Relaxed crystal structures

W3MoS8 (P-6m2), relaxed in r2SCAN+D4:
{"group": "P-6m2", "cell": {"a": 3.172, "c": 25.071}, "sites": [["W", "1a", 0, 0, 0], ["W", "2h", "1/3", "2/3", 0.2503], ["Mo", "1b", 0, 0, 0.5], ["S", "2g", 0, 0, 0.1881], ["S", "2g", 0, 0, 0.3125], ["S", "2h", "1/3", "2/3", 0.0622], ["S", "2h", "1/3", "2/3", 0.438]]}

BiSc3S6 (P21/m), relaxed in r2SCAN+D4:
{"group": "P2_1/m", "cell": {"a": 10.693, "b": 3.796, "c": 10.85, "beta": 109.61}, "sites": [["Bi", "2e", 0.0371, 0.25, 0.1922], ["Sc", "2e", 0.1607, 0.25, 0.5861], ["Sc", "2e", 0.442, 0.25, 0.3371], ["Sc", "2e", 0.6698, 0.25, 0.9959], ["S", "2e", 0.1227, 0.25, 0.97], ["S", "2e", 0.3908, 0.25, 0.5572], ["S", "2e", 0.4807, 0.25, 0.1148], ["S", "2e", 0.7222, 0.25, 0.7714], ["S", "2e", 0.7974, 0.25, 0.2471], ["S", "2e", 0.919, 0.25, 0.5839]]}

AgRhS2 (P21/m), relaxed in r2SCAN+D4:
{"group": "P2_1/m", "cell": {"a": 6.09, "b": 3.513, "c": 7.417, "beta": 105.91}, "sites": [["Ag", "2e", 0.2233, 0.25, 0.001], ["Rh", "2e", 0.7501, 0.25, 0.4974], ["S", "2e", 0.1369, 0.25, 0.6699], ["S", "2e", 0.3576, 0.25, 0.332]]}

AgRhS2 (R3m), relaxed in r2SCAN+D4:
{"group": "R3m", "cell": {"a": 3.527, "c": 19.959}, "sites": [["Rh", "3a", 0, 0, 0], ["Ag", "3a", 0, 0, 0.1542], ["S", "3a", 0, 0, 0.2746], ["S", "3a", 0, 0, 0.7311]]}

Ag2SiS3 (P21/c), relaxed in r2SCAN+D4:
{"group": "P2_1/c", "cell": {"a": 6.594, "b": 6.622, "c": 13.09, "beta": 118.02}, "sites": [["Ag", "4e", 0.0128, 0.1095, 0.3936], ["Ag", "4e", 0.2573, 0.5342, 0.7527], ["Si", "4e", 0.3436, 0.6547, 0.4992], ["S", "4e", 0.0537, 0.7468, 0.3476], ["S", "4e", 0.3498, 0.1711, 0.0229], ["S", "4e", 0.3911, 0.6985, 0.1501]]}

BiSc3S6 (C2/c), relaxed in r2SCAN+D4:
{"group": "C2/c", "cell": {"a": 7.732, "b": 22.273, "c": 6.434, "beta": 123.89}, "sites": [["Bi", "4e", 0, 0.3766, 0.25], ["Sc", "4e", 0, 0.0423, 0.25], ["Sc", "4e", 0, 0.2093, 0.25], ["Sc", "4e", 0, 0.8732, 0.25], ["S", "8f", 0.2153, 0.0427, 0.7315], ["S", "8f", 0.2413, 0.2093, 0.7335], ["S", "8f", 0.2792, 0.3734, 0.7693]]}
